Relaxed structures: amorphous SiO2/HfO2 with an oxide layer of 75% Gd and 25% La

Each slab has the added oxide between SiO2 below and HfO2 above. Learned potentials melted, quenched and relaxed it. DFT then relaxed only its middle, for up to 12 steps.

A slab (Gd6Hf24La2O108Si24), relaxed in r2SCAN:
164
Lattice="10.5 0 0 0 10.5 0 0 0 30" pbc="T T F"
O 5.676 0.878 5.458
O 5.989 3.707 5.59
O 4.788 8.552 5.674
O 7.83 5.786 5.865
O 5.156 6.067 6.22
Si 5.959 2.256 6.34
O -0.001 6.681 6.313
Si 5.198 10.013 6.277
Si 6.423 5.077 6.366
O 2.629 6.923 6.352
Si 4.192 7.309 6.58
O 2.158 2.069 6.734
O 1.403 4.589 6.729
Si 8.938 6.659 6.72
O 8.448 8.192 6.713
O 8.978 0.225 6.948
O 3.774 10.405 6.946
O 7.445 2.252 6.963
Si 1.363 6.176 7.053
O 10.113 2.678 7.256
O 6.44 9.789 7.298
O 4.737 2.256 7.44
Si 1.163 3.161 7.416
Si 3.377 1.341 7.53
Si 8.029 9.513 7.506
Si 8.837 1.728 7.561
O 6.666 4.734 7.96
O 8.926 6.031 8.231
O 4.245 7.67 8.177
O 1.363 6.406 8.68
O 6.693 7.176 8.801
Si 7.486 5.762 8.914
O 2.813 1.052 9.027
O 1.645 3.34 8.972
O 8.263 9.516 9.116
O 8.643 1.626 9.168
Si 5.213 7.354 9.418
Si 2.091 2.115 10.007
Si 8.186 0.335 10.09
O 4.546 6.101 10.22
Si 1.247 6.24 10.207
O 7.57 5.236 10.461
O 5.237 8.563 10.487
O 6.776 0.565 10.767
O 0.891 1.414 10.803
O 0.247 5.268 10.857
O 2.092 7.283 10.983
O 3.176 2.525 11.103
O 5.522 3.7 11.133
O 9.281 0.172 11.306
O 1.114 9.335 11.648
Si 6.67 4.691 11.726
Si 0.352 0.232 11.827
Si 4.317 6.155 11.841
Si 4.17 3.387 12.018
Gd 5.39 10.037 12.026
O 3.409 4.849 12.2
Si 2.228 8.276 12.395
O 5.816 5.902 12.488
O 3.795 7.46 12.623
O 7.463 3.942 12.903
Gd 10.184 5.898 12.91
Gd 9.018 2.253 13.046
O 3.054 9.652 13.095
O 8.318 6.951 13.249
O 0.209 0.827 13.314
O 4.603 2.676 13.373
O 7.155 0.819 13.547
O 1.307 7.444 13.481
O 10.121 4.053 13.844
O 6.18 8.997 13.902
Si 7.267 10.047 14.533
Si 8.582 7.506 14.718
O 8.732 9.187 14.67
Gd 6.159 3.181 14.817
Si 2.989 9.657 14.751
Gd 5.345 7.19 15.038
O 8.806 2.167 15.149
O 9.953 6.701 15.187
O 3.324 8.11 15.232
O 4.05 0.23 15.283
O 1.48 9.699 15.315
O 4.987 4.998 15.593
Hf 1.411 7.361 15.636
O 7.477 7.21 15.864
La 10.201 0.515 15.979
Gd 9.619 4.118 16.01
O 2.067 5.569 16.077
O 7.089 10.467 16.096
O 5.438 2.33 16.848
O 0.451 2.525 16.838
O 7.556 3.764 16.846
Hf 5.173 0.25 16.923
O 5.278 8.618 16.901
Hf 3.654 5 17.139
O 0.605 7.97 17.279
Si 6.446 3.201 17.873
O 3.867 6.655 18.02
La 7.782 8.484 17.994
O 3.764 0.126 18.293
O 10.108 4.81 18.328
O 5.62 4.512 18.435
O 2.675 3.79 18.456
O 9.756 9.983 18.506
Hf 0.569 3.125 18.698
O 6.189 10.039 18.686
Hf 4.509 8.404 18.761
O 6.729 2.227 19.137
Hf 0.606 8.299 19.203
O 2.586 8.742 19.275
O 9.155 7.348 19.411
O 9.504 2.252 19.489
O 6.089 7.31 19.521
O 1.654 1.708 19.799
Hf 2.822 0.107 20.135
Hf 9.676 0.516 20.236
Hf 6.147 5.483 20.197
Hf 9.888 5.652 20.173
Hf 6.061 0.723 20.284
O 0.973 6.757 20.284
Hf 2.965 3.309 20.362
O 4.224 1.752 20.453
O 0.996 4.123 20.683
O 7.943 4.834 20.668
O 4.604 9.685 20.723
O 0.848 9.841 20.721
O 7.904 10.261 20.723
O 4.469 4.551 20.808
O 2.725 0.554 22.387
O 6.224 0.558 22.388
O 9.717 0.559 22.388
O 2.726 5.804 22.386
O 6.223 5.808 22.386
O 9.717 5.808 22.387
O 2.729 3.279 22.578
O 6.229 3.281 22.584
O 9.729 3.283 22.584
O 2.73 8.529 22.579
O 6.23 8.532 22.584
O 9.728 8.533 22.584
Hf 0.979 4.395 22.87
Hf 4.479 4.396 22.871
Hf 7.978 4.398 22.873
Hf 0.98 9.645 22.871
Hf 4.48 9.646 22.872
Hf 7.978 9.649 22.875
Hf 2.729 1.809 23.971
Hf 6.229 1.811 23.973
Hf 9.728 1.812 23.973
Hf 2.73 7.058 23.969
Hf 6.229 7.059 23.972
Hf 9.728 7.062 23.972
O 0.976 0.516 24.34
O 4.48 0.516 24.343
O 7.974 0.519 24.348
O 0.976 5.766 24.338
O 4.479 5.765 24.342
O 7.974 5.768 24.345
O 0.982 2.957 24.397
O 4.477 2.958 24.398
O 7.98 2.961 24.399
O 0.982 8.207 24.396
O 4.479 8.207 24.398
O 7.98 8.21 24.4

A slab (Gd6Hf24La2O108Si24), relaxed in r2SCAN:
164
Lattice="10.5 0 0 0 10.5 0 0 0 29" pbc="T T F"
O 1.223 1.496 5.235
O 0.797 4.043 5.227
O 8.543 4.627 5.203
O 10.306 6.548 5.225
O 3.434 2.932 5.519
O 5.775 4.204 5.464
O 0.224 9.252 5.563
Si 10.056 5 5.708
Si 1.808 2.898 5.843
Si 1.114 0.074 6.016
Si 7.151 4.893 6.027
O 6.842 6.506 6.059
O 2.092 7.518 6.056
Si 0.482 7.724 6.108
O 2.669 10.062 6.069
Si 4.738 3.371 6.421
O 4.549 8.046 6.365
Si 3.081 8.616 6.703
Si 5.918 7.465 6.997
O 5.706 2.26 7.192
O 10.038 4.964 7.339
O 0.391 0.531 7.384
O 1.788 3.089 7.481
O 7.397 4.171 7.474
O 6.677 8.809 7.478
O 8.363 1.619 7.569
O 4.088 4.281 7.618
O 0.072 7.45 7.683
Si 7.131 2.637 7.959
Si 9.507 0.617 8.191
O 1.87 5.605 8.343
O 5.611 6.534 8.289
O 2.691 8.867 8.269
O 8.942 9.605 8.296
Si 2.647 4.184 8.353
Si 0.286 5.98 8.364
Si 7.537 9.067 8.824
O 9.834 1.338 9.588
O 6.978 2.75 9.556
O 7.484 7.711 9.702
Si 2.759 9.63 9.685
O 6.831 10.235 9.714
O 4.199 10.402 9.651
O 2.78 3.538 9.818
Si 6.179 6.724 9.804
O 10.255 5.859 9.883
O 1.525 10.472 10.146
Si 5.494 0.015 10.576
O 4.929 7.321 10.632
O 6.604 5.494 10.723
Si 9.768 1.927 11.044
Si 6.866 2.422 11.125
O 10.006 3.546 11.125
O 2.89 8.661 11.086
O 5.613 1.431 11.305
Si 0.065 5.07 11.271
Si 2.871 3.984 11.368
O 8.238 1.72 11.62
O 4.263 4.722 11.603
O 1.649 5.032 11.599
Si 4.278 8.192 11.808
O 5.366 9.47 11.837
Si 5.794 4.958 12.069
O 0.098 1.275 12.235
O 6.643 3.578 12.198
Gd 1.172 9.894 12.249
O 2.746 2.705 12.334
O 10.197 8.34 12.265
O 9.84 5.711 12.569
Si 9.576 7.235 13.227
O 4.137 7.85 13.336
O 5.824 5.74 13.433
O 8.016 7.276 13.573
O 2.434 0.48 13.782
Si 2.358 2.118 13.804
Gd 6.566 8.879 13.93
La 9.359 2.725 13.981
O 1.109 2.893 14.497
O 10.29 7.336 14.718
O 8.143 10.283 14.706
O 7.201 2.895 14.861
O 3.501 2.291 14.969
Gd 7.16 5.415 15.216
Gd 4.112 6.529 15.218
O 5.513 10.493 15.193
O 9.369 4.576 15.454
O 2.235 5.361 15.49
O 6.215 7.526 15.607
Hf 3.681 0.33 15.713
Hf 7.175 1.159 15.812
O 2.624 9.114 15.789
Hf 0.43 5.833 15.898
O 5.287 4.769 16.04
O 9.323 1.847 16.138
La 9.33 8.998 16.639
Gd 2.517 3.354 16.76
O 4.423 1.943 17.184
Hf 9.101 3.399 17.386
O 0.514 7.171 17.397
O 3.866 7.32 17.386
O 7.441 10.299 17.402
O 0.461 4.476 17.521
O 7.508 4.791 17.497
O 7.271 2.304 17.564
O 0.641 10.007 17.571
Gd 5.85 8.632 17.687
O 3.941 10.04 17.654
Hf 5.652 3.643 17.835
Hf 2.287 8.747 17.805
O 8.024 7.567 17.92
O 3.826 4.538 17.992
O 2.115 1.9 18.513
O 9.496 2.187 18.92
Hf 0.494 0.781 19.14
Hf 4.006 1.008 19.084
Hf 7.448 6.105 19.122
Hf 3.935 6.154 19.14
Hf 7.438 0.914 19.151
Hf 0.679 5.898 19.151
O 5.705 7.202 19.272
O 2.207 7.314 19.295
O 5.644 2.157 19.401
O 5.837 4.785 19.548
O 5.816 10.142 19.549
O 9.274 5.164 19.552
O 2.265 10.06 19.6
O 9.19 10.208 19.594
O 2.178 4.818 19.692
O 0.492 0.785 21.233
O 3.999 0.782 21.228
O 7.504 0.782 21.228
O 0.502 6.037 21.242
O 4.008 6.037 21.233
O 7.503 6.035 21.237
O 0.499 3.511 21.431
O 4.003 3.508 21.419
O 7.502 3.507 21.428
O 0.497 8.757 21.434
O 3.998 8.757 21.427
O 7.502 8.754 21.429
Hf 2.253 4.627 21.718
Hf 5.752 4.626 21.716
Hf 9.25 4.627 21.724
Hf 2.248 9.874 21.716
Hf 5.751 9.87 21.711
Hf 9.248 9.874 21.717
Hf 0.498 2.039 22.818
Hf 4 2.039 22.81
Hf 7.499 2.034 22.814
Hf 0.499 7.29 22.827
Hf 4.001 7.288 22.82
Hf 7.5 7.287 22.824
O 2.248 0.747 23.184
O 5.751 0.743 23.18
O 9.246 0.744 23.191
O 2.253 3.187 23.24
O 5.747 3.185 23.24
O 9.248 3.186 23.248
O 2.258 5.995 23.192
O 5.751 5.992 23.193
O 9.249 5.994 23.199
O 2.249 8.438 23.248
O 5.75 8.436 23.244
O 9.248 8.438 23.252

A slab (Gd6Hf24La2O108Si24), relaxed in r2SCAN:
164
Lattice="10.5 0 0 0 10.5 0 0 0 29" pbc="T T F"
O 4.267 8.167 5.042
O 5.078 5.465 5.096
O 4.216 2.88 5.17
O 3.462 0.288 5.285
O 9.48 2.924 5.482
O 6.843 3.628 5.535
O 1.594 2.156 5.564
Si 5.203 6.975 5.721
O 1.657 8.867 5.681
Si 3.172 1.799 5.841
Si 5.261 3.991 5.795
O 6.788 7.422 5.824
Si 3.259 9.254 5.792
O 10.28 0.239 5.917
O 8.656 5.58 6.005
Si 0.085 1.847 6.114
Si 8.335 3.964 6.109
O 9.494 8.159 6.053
Si 0.212 9.227 6.404
Si 8.275 7.118 6.485
O 4.516 6.729 7.161
O 4.916 3.97 7.408
O 3.715 9.208 7.363
O 3.427 1.845 7.452
O 0.013 2.103 7.715
O 8.313 3.641 7.69
O 0.502 9.185 8.023
O 8.092 7.309 8.106
Si 3.869 7.798 8.161
Si 4.4 2.756 8.381
Si 9.313 2.744 8.583
O 2.362 7.375 8.588
O 5.733 1.923 8.776
O 8.358 1.484 8.996
Si 1.062 8.194 9.145
O 4.997 7.954 9.325
O 6.5 10.133 9.315
Si 6.89 1.201 9.643
Si 8.66 7.11 9.6
O 10.277 7.286 9.567
O 3.696 3.242 9.736
O 9.92 3.447 9.888
Si 5.965 8.928 10.201
O 0.836 1.256 10.347
O 1.52 9.108 10.403
O 7.781 8.331 10.505
O 8.324 5.859 10.552
Si 0.336 2.707 11.007
O 6.982 1.482 11.207
Si 0.803 10.372 11.165
Si 3.229 3.295 11.284
O 1.641 3.62 11.258
O 9.734 9.952 11.416
O 5.358 9.058 11.622
Si 8.701 8.811 11.897
O 3.368 1.888 12.102
O 4.031 4.453 12.068
Si 8.854 5.897 12.146
O 9.42 7.452 12.291
O 10.123 2.247 12.375
O 9.976 4.863 12.466
O 1.619 10.478 12.544
Gd 8.143 1.45 13.022
O 7.842 9.511 13.039
La 3.7 8.35 13.131
O 7.606 5.815 13.201
Si 2.659 1.048 13.303
Si 3.861 4.739 13.691
O 7.529 3.286 13.962
O 4.359 6.256 14.002
O 2.282 4.649 14.078
O 3.601 10.49 14.06
Gd 0.189 3.693 14.178
O 5.668 8.628 14.378
O 1.858 1.849 14.461
Si 7.69 4.807 14.502
O 4.511 3.511 14.567
Si 7.05 9.428 14.552
O 6.911 0.532 14.768
O 1.842 8.13 14.856
O 9.116 4.967 15.279
O 9.558 1.944 15.416
O 6.571 5.011 15.624
O 7.935 8.564 15.569
La 6.148 2.467 15.893
Gd 5.653 7.004 15.9
Gd 2.308 10.108 15.974
Gd 2.711 3.37 16.091
O 0.988 4.922 16.191
Hf 2.031 6.699 16.225
O 3.942 1.446 16.558
O 3.762 5.437 16.635
O 3.708 8.282 16.56
Hf 9.769 1.524 17.298
Hf 9.711 5.172 17.305
O 0.283 7.056 17.271
O 0.329 10.264 17.257
O 0.947 2.687 17.477
Gd 9.091 8.589 17.508
O 8.188 0.177 17.863
O 8.599 3.357 17.869
O 8.287 6.47 17.881
O 6.069 8.002 17.868
O 2.76 10.206 18.175
O 2.581 6.851 18.256
O 5.934 2.061 18.439
O 3.266 3.323 18.387
Hf 4.046 1.356 18.53
Hf 4.093 8.488 18.54
O 5.909 4.779 18.672
Hf 3.958 5.25 18.656
O 0.257 4.979 19.09
O 5.088 10.181 19.175
Hf 1.36 3.171 19.443
Hf 7.251 3.383 19.395
Hf 6.833 6.716 19.407
O 0.138 1.474 19.489
O 0.059 8.571 19.494
Hf 1.186 10.241 19.527
Hf 7.032 10.42 19.47
Hf 1.114 6.859 19.603
O 4.798 6.863 19.577
O 7.747 8.569 19.921
O 2.651 1.512 20.05
O 7.872 1.591 20.135
O 2.555 5.048 20.109
O 7.96 5.112 20.125
O 2.585 8.548 20.091
O 1.39 3.305 21.687
O 6.637 3.306 21.687
O 1.39 6.806 21.684
O 6.64 6.802 21.684
O 1.39 10.307 21.685
O 6.64 10.304 21.686
O 3.918 3.309 21.885
O 9.168 3.3 21.886
O 3.919 6.806 21.883
O 9.168 6.803 21.883
O 3.918 10.306 21.886
O 9.17 10.303 21.885
Hf 2.807 1.557 22.17
Hf 8.057 1.551 22.171
Hf 2.807 5.058 22.17
Hf 8.057 5.053 22.17
Hf 2.807 8.555 22.17
Hf 8.058 8.554 22.17
Hf 0.144 3.3 23.273
Hf 5.392 3.306 23.273
Hf 0.143 6.802 23.271
Hf 5.395 6.804 23.271
Hf 0.146 10.301 23.273
Hf 5.393 10.304 23.272
O 1.441 1.553 23.643
O 6.688 1.553 23.642
O 1.441 5.056 23.644
O 6.692 5.057 23.644
O 1.441 8.553 23.643
O 6.69 8.557 23.642
O 4.247 1.558 23.698
O 9.5 1.551 23.697
O 4.25 5.058 23.697
O 9.501 5.052 23.695
O 4.249 8.554 23.697
O 9.5 8.552 23.697

A slab (Gd6Hf24La2O108Si24), relaxed in r2SCAN:
164
Lattice="10.5 0 0 0 10.5 0 0 0 29" pbc="T T F"
O 6.141 0.869 5.19
O 4.824 8.987 5.31
O 6.362 3.542 5.416
O 5.346 5.989 5.368
O 8.602 1.873 5.476
O 3.577 0.885 5.81
Si 7.016 2.098 5.816
Si 4.957 0.007 5.918
O 10.083 3.88 5.939
O 0.947 1.643 5.95
O 1.465 5.712 6.044
O 9.335 6.486 6
Si 5.143 7.518 5.978
Si 9.977 2.309 6.285
Si 5.979 4.816 6.346
Si 10.425 5.354 6.496
O 6.708 7.78 6.458
Si 2.174 0.802 6.63
O 1.809 9.721 6.602
O 3.753 7.246 6.841
Si 7.979 6.825 6.876
O 7.331 5.355 7.065
Si 2.366 6.455 7.195
O 6.782 2.084 7.429
O 5.356 10.391 7.515
O 5.014 4.557 7.626
O 1.222 7.476 7.74
O 9.706 1.882 7.832
Si 1.21 9.049 7.95
O 10.347 5.186 8.111
O 2.41 1.189 8.227
O 8.545 7.534 8.196
O 10.334 9.829 8.225
Si 6.513 0.741 8.286
O 2.702 5.34 8.322
O 7.905 10.429 8.305
Si 9.359 0.531 8.666
Si 4.13 4.897 8.943
O 2.137 9.351 9.228
Si 2.56 0.361 9.612
O 4.523 6.379 9.637
Si 10.126 5.065 9.71
O 6.183 1.245 9.755
Si 8.641 7.464 9.792
O 4.168 3.822 10.166
O 8.749 5.875 10.154
O 3.975 0.092 10.311
O 9.536 0.703 10.266
O 10.078 8.098 10.262
O 10.057 3.618 10.396
O 0.817 5.832 10.528
O 7.391 8.172 10.54
O 1.606 1.164 10.606
Si 5.254 0.779 10.972
Si 3.841 6.898 11.024
Si 0.746 7.364 11.124
O 2.367 7.655 11.14
Si 0.255 0.7 11.361
O 4.896 7.947 11.706
Si 6.43 8.556 11.792
O 6.133 10.181 11.84
O 4.845 2.039 11.88
O 8.012 3.026 11.938
Si 9.57 3.297 11.938
Si 3.946 3.726 11.887
O 3.676 5.577 11.928
O 0.593 9.836 12.099
O 10.359 1.899 12.423
O 2.447 3.407 12.376
O 0.231 7.178 12.685
O 10.113 4.362 13.068
Gd 1.763 5.402 13.164
O 6.969 7.907 13.166
O 4.84 3.97 13.295
Gd 6.522 2.604 13.402
Gd 1.08 8.878 13.951
La 8.636 6.32 14.089
O 2.719 7.455 14.176
O 7.502 4.381 14.37
Gd 4.872 7.904 14.425
Gd 0.539 2.49 14.724
O 10.492 0.222 14.844
O 1.818 4.383 15.049
O 5.355 9.773 15.204
O 9.821 8.322 15.403
O 6.061 2.539 15.632
La 3.85 3.725 15.688
O 2.311 1.736 15.821
O 5.554 6.372 15.845
Si 9.755 9.845 15.993
O 9.237 2.598 16.066
Hf 7.669 3.78 16.233
O 8.789 5.553 16.3
O 8.337 10.418 16.585
Gd 5.788 0.562 16.8
O 0.246 10.227 17.341
O 3.777 10.325 17.573
Hf 2.312 1.174 17.76
O 3.875 2.471 17.769
Hf 5.645 6.51 17.756
O 3.864 7.657 17.838
Hf 9.262 1.288 17.949
O 7.478 2.233 17.899
O 0.654 5.168 17.859
O 7.522 7.48 17.873
O 0.562 7.635 17.919
O 0.512 2.305 17.986
O 6.692 4.744 17.97
O 3.991 5.148 17.992
Hf 9.412 6.392 17.995
Hf 2.245 6.374 18.389
O 5.915 9.992 18.904
Hf 3.947 9.14 19.188
O 9.102 4.866 19.273
Hf 0.391 9.095 19.298
O 2.063 10.196 19.335
O 9.062 10.169 19.277
Hf 7.465 3.546 19.414
Hf 3.825 3.63 19.39
Hf 0.472 3.791 19.355
Hf 7.445 8.829 19.382
O 2.232 2.418 19.795
O 9.206 2.408 19.82
O 2.196 4.943 19.78
O 5.691 7.58 19.796
O 9.258 7.649 19.82
O 5.641 2.821 19.904
O 2.217 7.722 19.867
O 0.438 3.642 21.48
O 3.931 3.644 21.478
O 7.439 3.641 21.477
O 0.436 8.891 21.475
O 3.931 8.894 21.475
O 7.439 8.892 21.473
O 0.441 1.115 21.67
O 3.939 1.119 21.669
O 7.441 1.117 21.671
O 0.442 6.364 21.671
O 3.939 6.368 21.67
O 7.441 6.366 21.665
Hf 2.189 2.236 21.963
Hf 5.691 2.234 21.961
Hf 9.191 2.233 21.962
Hf 2.189 7.485 21.961
Hf 5.691 7.483 21.956
Hf 9.192 7.483 21.958
Hf 0.441 4.898 23.064
Hf 3.939 4.901 23.061
Hf 7.442 4.9 23.058
Hf 0.44 10.147 23.06
Hf 7.441 10.146 23.058
Hf 3.939 10.15 23.059
O 2.189 3.608 23.434
O 5.689 3.609 23.429
O 9.191 3.606 23.433
O 2.187 8.858 23.431
O 5.69 8.857 23.424
O 9.189 8.855 23.427
O 2.191 0.8 23.489
O 5.69 0.798 23.488
O 9.191 0.796 23.489
O 5.693 6.049 23.485
O 9.189 6.049 23.487
O 2.192 6.051 23.491

A slab (Gd6Hf24La2O108Si24), relaxed in r2SCAN:
164
Lattice="10.5 0 0 0 10.5 0 0 0 29" pbc="T T F"
O 1.266 4.502 5.056
O 9.204 5.132 5.233
O 0.423 7.21 5.165
O 2.024 1.841 5.382
O 6.231 4.824 5.421
O 1.295 9.807 5.449
O 7.524 7.031 5.49
Si 0.225 5.643 5.621
O 9.134 9.117 5.604
O 6.347 9.361 5.571
O 3.734 3.728 5.765
Si 7.704 5.474 5.828
Si 2.143 3.384 5.885
Si 0.193 8.676 5.889
O 3.873 10.435 5.973
Si 2.305 0.413 6.115
Si 7.675 8.526 6.051
Si 4.957 4.532 6.45
Si 5.14 9.681 6.646
O 4.251 5.845 7.088
O 0.579 5.734 7.215
O 1.551 3.405 7.427
O 7.866 5.01 7.376
O 4.654 8.32 7.385
O 0.396 8.59 7.481
O 2.048 0.667 7.699
O 5.615 3.677 7.666
O 7.579 8.41 7.677
O 5.914 10.472 7.848
O 7.849 2.363 8.116
Si 7.139 3.821 8.195
Si 4.088 7.032 8.175
Si 1.022 4.642 8.339
O 2.556 7.418 8.526
Si 7.001 9.549 8.671
Si 1.189 8.236 8.829
O 10.364 1.425 8.994
Si 1.313 0.689 9.133
O 8.257 10.467 9.073
Si 8.742 1.486 9.206
O 10.144 4.679 9.267
O 4.847 6.589 9.522
O 2.113 4.736 9.588
O 1.302 9.629 9.621
O 7.018 4.343 9.717
O 0.242 7.273 9.694
O 6.383 8.89 9.998
O 2.277 1.429 10.198
Si 10.076 5.964 10.299
O 8.359 2.072 10.639
O 8.543 6.303 10.683
O 4.374 10.337 10.713
Si 7.408 5.189 10.999
Si 4.7 6.531 11.128
Si 2.051 4.908 11.235
Si 5.513 9.338 11.308
Si 3.162 0.693 11.369
O 0.554 5.543 11.566
O 3.35 5.801 11.579
O 6.021 5.717 11.711
O 4.726 7.966 11.823
Si 8.374 2.596 12.166
O 8.066 4.293 12.167
O 3.89 1.872 12.259
O 2.095 3.732 12.349
O 2.244 10.328 12.344
O 6.354 9.785 12.551
O 9.81 2.499 12.797
O 7.018 2.218 12.947
Si 3.064 2.78 13.332
Gd 6.271 4.272 14.047
La 0.037 4.207 14.122
O 4.091 3.653 14.208
Gd 6.431 0.567 14.301
O 2.099 1.944 14.306
O 2.6 8.241 14.264
Hf 2.382 10.292 14.337
O 4.315 10.25 14.825
Gd 4.728 7.918 14.893
O 8.294 10.303 14.955
O 8.184 4.639 15.16
O 1.516 5.655 15.207
O 5.345 5.774 15.31
O 9.698 2.662 15.649
O 0.993 9.712 15.601
O 6.841 2.485 15.682
Hf 1.461 7.72 15.87
Si 8.245 3.271 16.045
O 6.732 8.242 16.048
Gd 3.372 4.788 16.232
O 9.935 7.563 16.381
Hf 8.497 9.054 16.367
O 3.359 7.195 16.527
La 10.454 1.724 17.665
O 1.976 3.165 17.716
O 8.255 3.165 17.674
Gd 6.615 6.628 17.701
O 8.533 0.121 17.782
O 4.814 2.974 17.922
O 1.483 8.206 17.999
O 4.755 0.349 18.085
O 1.764 0.433 18.114
Gd 6.603 1.634 18.115
O 4.62 5.493 18.051
O 8.636 5.617 18.088
O 1.484 5.761 18.171
O 8.248 8.147 18.39
Hf 3.275 1.764 18.517
Hf 10.156 6.932 18.469
Hf 3.249 7.046 18.617
O 5.148 8.01 18.619
O 10.262 3.244 19.459
Hf 1.49 4.298 19.577
Hf 5.009 4.252 19.637
Hf 8.456 4.295 19.573
Hf 1.451 9.618 19.602
Hf 4.839 9.641 19.661
Hf 8.638 9.683 19.651
O 6.736 3.077 19.77
O 10.27 8.415 19.846
O 6.736 0.059 19.98
O 10.216 0.419 20.02
O 3.215 3.148 19.987
O 6.675 5.611 19.983
O 3.106 8.498 19.977
O 3.216 5.682 20.139
O 10.215 5.675 20.117
O 3.233 0.471 20.162
O 1.464 4.493 21.737
O 4.968 4.484 21.741
O 8.464 4.488 21.738
O 1.459 9.739 21.737
O 4.966 9.735 21.742
O 8.456 9.738 21.741
O 1.465 1.763 21.939
O 4.965 1.76 21.946
O 8.463 1.763 21.941
O 1.463 7.015 21.923
O 4.962 7.009 21.931
O 8.46 7.013 21.927
Hf 3.212 0.649 22.233
Hf 6.713 0.646 22.234
Hf 10.212 0.649 22.227
Hf 3.21 5.896 22.221
Hf 6.712 5.894 22.221
Hf 10.211 5.898 22.215
Hf 1.465 3.235 23.323
Hf 4.966 3.231 23.328
Hf 8.466 3.234 23.325
Hf 1.461 8.479 23.317
Hf 4.963 8.476 23.321
Hf 8.461 8.477 23.32
O 3.212 4.522 23.693
O 6.716 4.521 23.696
O 10.214 4.524 23.689
O 3.209 7.327 23.747
O 6.711 7.325 23.748
O 10.212 7.327 23.743
O 3.207 9.767 23.695
O 6.71 9.765 23.701
O 10.208 9.768 23.692
O 3.214 2.083 23.76
O 6.716 2.081 23.762
O 10.216 2.083 23.754

A slab (Gd6Hf24La2O108Si24), relaxed in r2SCAN:
164
Lattice="10.5 0 0 0 10.5 0 0 0 30" pbc="T T F"
O 4.432 2.27 5.497
O 1.666 3.479 5.614
O 6.175 0.134 5.782
O 9.395 3.806 5.841
O 7.003 2.709 5.915
Si 5.783 1.675 6.224
Si 3.135 2.977 6.23
O 8.606 9.774 6.166
O 6.801 7.912 6.439
O 7.207 5.324 6.457
O 0.163 8.031 6.488
Si 0.353 3.848 6.565
Si 7.929 3.869 6.567
Si 7.053 9.508 6.608
O 0.58 0.2 6.722
O 3.737 4.37 6.795
O 2.503 6.864 6.941
Si 10.016 9.482 6.905
O 2.725 1.775 7.235
O 0.433 5.36 7.182
Si 6.63 6.561 7.344
Si 0.928 6.899 7.395
Si 3.577 5.791 7.541
O 5.041 6.431 7.632
Si 1.262 1.297 7.725
O 0.365 2.667 7.712
O 5.627 1.62 7.858
O 8.175 3.65 8.154
O 6.676 9.743 8.181
O 9.646 9.429 8.473
O 7.392 6.573 8.788
Si 6.426 0.661 8.916
O 0.65 7.372 8.95
O 2.892 5.455 8.972
O 1.536 0.612 9.153
O 7.923 1.244 9.179
Si 8.406 2.805 9.485
O 4.888 3.899 10.003
O 9.925 3.095 10.107
Si 9.459 9.088 10.078
Si 3.491 4.57 10.22
Si 7.027 7.284 10.258
O 5.713 0.628 10.379
O 5.363 7.609 10.422
O 7.908 8.671 10.358
Si 0.939 6.974 10.453
O 2.47 7.534 10.508
Si 1.134 0.502 10.745
O 2.248 3.659 10.668
O 7.541 3.121 10.794
O 10.059 10.443 10.81
O 0.523 5.501 10.976
O 10.267 7.967 11.046
Si 0.693 3.573 11.131
Si 3.929 7.293 11.145
O 7.443 6.259 11.425
O 3.89 5.685 11.495
O 2.241 10.078 11.477
O 0.938 1.851 11.614
Gd 6.1 4.414 11.834
Si 5.738 0.839 12.009
Gd 8.923 2.054 12.308
O 5.139 2.288 12.553
O 0.029 3.775 12.608
O 3.67 8.043 12.578
O 4.665 10.303 12.613
O 7.185 0.645 12.712
Si 3.199 9.666 12.747
Gd 9.399 5.724 12.837
O 7.888 4.056 13.2
O 4.932 4.432 13.827
O 0.194 7.166 13.989
O 2.498 9.885 14.136
Si 4.866 2.842 14.181
Gd 3.686 6.281 14.22
O 1.96 4.934 14.316
O 9.174 1.962 14.434
O 8.248 7.396 14.469
O 5.59 7.296 14.579
Gd 1.154 2.871 14.683
O 3.491 2.392 14.878
Si 9.698 7.982 14.943
O 6.22 2.432 14.984
O 9.73 9.575 15
Hf 8.022 3.768 15.21
O 9.827 4.681 15.156
La 7.744 0.445 15.285
Si 6.904 6.981 15.405
O 7.099 5.422 15.766
O 2.466 7.148 15.833
Hf 1.008 5.709 15.923
La 1.837 9.375 16.242
O 10.212 7.491 16.444
O 0.856 1.353 16.472
O 1.643 3.902 16.629
O 7.091 7.981 16.693
O 8.051 2.428 16.774
Gd 2.87 2.505 17.654
O 0.96 5.918 18.046
Hf 10.211 1.352 18.121
O 0.273 9.72 18.111
O 8.283 0.424 18.189
O 5.181 1.51 18.19
O 8.512 6.02 18.344
O 5.223 6.284 18.325
O 3.19 9.904 18.373
Hf 7.096 2.17 18.538
Hf 10.217 7.507 18.525
Hf 6.863 7.33 18.587
O 1.424 1.591 19.003
O 9.059 2.972 19.18
O 3.146 4.195 19.199
O 6.534 3.86 19.408
O 6.233 9.094 19.366
Hf 4.796 0.016 19.497
O 8.651 8.227 19.504
O 1.292 7.978 19.674
Hf 4.904 5.109 19.819
Hf 1.726 5.634 19.832
Hf 1.584 10.086 19.801
Hf 8.446 4.797 19.885
Hf 8.227 10.052 19.993
O 10.098 0.408 20.273
O 6.748 0.995 20.32
O 10.218 5.88 20.367
O 6.804 6.158 20.418
O 3.238 0.679 20.517
O 3.413 6.395 20.478
O 1.491 4.899 22.043
O 4.99 4.902 22.041
O 8.5 4.901 22.043
O 1.492 10.149 22.042
O 8.5 10.149 22.043
O 4.993 10.153 22.042
O 1.492 2.178 22.238
O 4.988 2.18 22.235
O 8.489 2.178 22.24
O 1.488 7.427 22.241
O 4.988 7.429 22.238
O 8.485 7.427 22.241
Hf 3.239 1.066 22.525
Hf 6.738 1.068 22.526
Hf 10.24 1.065 22.526
Hf 3.237 6.317 22.527
Hf 6.736 6.316 22.528
Hf 10.237 6.315 22.528
Hf 1.491 3.651 23.627
Hf 4.989 3.652 23.625
Hf 8.492 3.651 23.627
Hf 1.489 8.902 23.628
Hf 4.989 8.902 23.627
Hf 8.489 8.901 23.627
O 10.241 2.505 24.049
O 3.239 4.947 24
O 6.74 4.945 23.997
O 10.242 4.946 24.002
O 3.239 10.197 23.998
O 6.741 10.196 23.997
O 10.241 10.195 24
O 3.241 2.506 24.052
O 6.737 2.506 24.051
O 3.24 7.757 24.053
O 6.735 7.755 24.055
O 10.236 7.755 24.052
